Relaxed surfaces of MnTe4Cu4 (P-3m1)

Miller indices refer to the conventional cell with roughly a = 4.2 Å, c = 13.5 Å. A slab's termination, or an adsorbate's site, needn't be the most stable one. Unless it was free, the lattice is the bulk crystal's, which may come from another functional.

A (0001) slab (8 Cu, 2 Mn and 8 Te atoms), relaxed in r2SCAN+rVV10:
18
Lattice="3.9947 0 0 -1.9973 3.4595 0 0 0 39.7626" pbc="T T F"
Te 0 2.306 7.131
Cu 1.997 1.153 8.298
Cu 0 2.306 9.632
Te 1.997 1.153 10.975
Mn 0 0 12.666
Te 0 2.306 14.355
Cu 1.997 1.153 15.697
Cu 0 2.306 17.032
Te 1.997 1.153 18.2
Te 0 2.306 21.562
Cu 1.997 1.153 22.731
Cu 0 2.306 24.066
Te 1.997 1.153 25.408
Mn 0 0 27.096
Te 0 2.306 28.787
Cu 1.997 1.153 30.131
Cu 0 2.306 31.466
Te 1.997 1.153 32.631
